Relaxed structures: Fm-3m Cu(100) on P2/c ScNbO4(010)

4 cells of Cu(100) on 1 of ScNbO4(010), with [01-1] along [100]; the film is strained by +1.0% and −4.7% in the plane and +2.4% along its normal. The learned potential PET-MAD placed the film on the substrate, for up to three pairs of terminations. DFT then relaxed up to 6 Å on each side of the interface, with the rest of the substrate held and the rest of the film rigid, and the same atoms of each slab alone.

The interface (Cu28Nb8O32Sc8), relaxed in r2SCAN+rVV10:
76
Lattice="4.8177 0 0 0.1017 5.0879 0 0 0 48" pbc="T T F"
O 3.614 2.811 6.9
O 1.344 4.837 6.899
Sc 4.837 1.281 7.553
Nb 2.477 3.823 7.961
O 3.496 0.254 8.535
O 1.362 2.305 8.54
O 3.542 2.808 9.673
O 1.423 4.832 9.673
Nb 2.436 1.275 10.18
Sc 0.078 3.816 10.868
O 3.683 0.456 11.308
O 1.183 2.088 11.309
O 3.739 3.017 12.561
O 1.231 4.614 12.561
Sc 0.025 1.272 12.956
Nb 2.485 3.816 13.712
O 3.47 0.313 14.159
O 1.399 2.231 14.159
O 3.521 2.857 15.351
O 1.45 4.775 15.351
Nb 2.434 1.272 15.798
Sc 0.076 3.816 16.554
O 3.688 0.473 16.948
O 1.181 2.071 16.948
O 3.739 3.017 18.234
O 1.231 4.614 18.234
Sc 0.025 1.272 18.629
Nb 2.485 3.816 19.385
O 3.47 0.313 19.832
O 1.399 2.231 19.832
O 3.521 2.857 21.023
O 1.45 4.775 21.023
Nb 2.434 1.272 21.47
Sc 0.076 3.816 22.226
O 3.688 0.473 22.621
O 1.181 2.071 22.621
O 3.739 3.012 23.899
O 1.231 4.619 23.899
Sc 0.025 1.272 24.296
Nb 2.485 3.815 25.041
O 3.47 0.305 25.489
O 1.399 2.237 25.489
O 3.549 2.85 26.693
O 1.422 4.779 26.693
Nb 2.435 1.27 27.141
Sc 0.077 3.814 27.818
O 3.595 0.352 28.279
O 1.273 2.188 28.278
Cu 1.252 2.542 30.303
Cu 3.717 5.079 30.303
Cu 3.669 2.574 30.457
Cu 1.301 5.047 30.457
Cu 0.025 1.266 32.18
Cu 2.434 1.266 32.159
Cu 0.076 3.81 32.171
Cu 2.485 3.81 32.187
Cu 1.255 2.537 33.995
Cu 3.664 2.538 34.01
Cu 1.305 5.083 34.01
Cu 3.714 5.083 33.995
Cu 0.025 1.266 35.821
Cu 2.434 1.266 35.821
Cu 0.076 3.81 35.821
Cu 2.485 3.81 35.821
Cu 1.256 2.539 37.62
Cu 3.664 2.539 37.62
Cu 1.306 5.082 37.62
Cu 3.715 5.082 37.62
Cu 2.433 1.264 39.435
Cu 4.842 1.264 39.435
Cu 2.484 3.808 39.435
Cu 4.893 3.808 39.435
Cu 1.256 2.537 41.199
Cu 3.664 2.537 41.199
Cu 1.306 5.08 41.199
Cu 3.715 5.08 41.199

The strained slab of Fm-3m Cu(100) alone (Cu28), relaxed in r2SCAN+rVV10:
28
Lattice="4.8177 0 0 0.1017 5.0879 0 0 0 24" pbc="T T F"
Cu 1.256 2.533 6.62
Cu 3.666 2.535 6.62
Cu 1.308 5.078 6.62
Cu 3.715 5.076 6.62
Cu 0.025 1.261 8.385
Cu 2.434 1.262 8.386
Cu 0.077 3.806 8.387
Cu 2.485 3.806 8.388
Cu 1.257 2.536 10.201
Cu 3.667 2.538 10.201
Cu 1.307 5.08 10.202
Cu 3.717 5.081 10.203
Cu 0.028 1.264 12.001
Cu 2.436 1.264 12.001
Cu 0.078 3.808 12.001
Cu 2.487 3.808 12.001
Cu 1.258 2.537 13.801
Cu 3.667 2.537 13.801
Cu 1.309 5.081 13.801
Cu 3.718 5.081 13.801
Cu 0.027 1.262 15.616
Cu 2.436 1.262 15.616
Cu 0.078 3.806 15.616
Cu 2.487 3.806 15.616
Cu 1.258 2.535 17.38
Cu 3.667 2.535 17.38
Cu 1.309 5.079 17.38
Cu 3.718 5.079 17.38
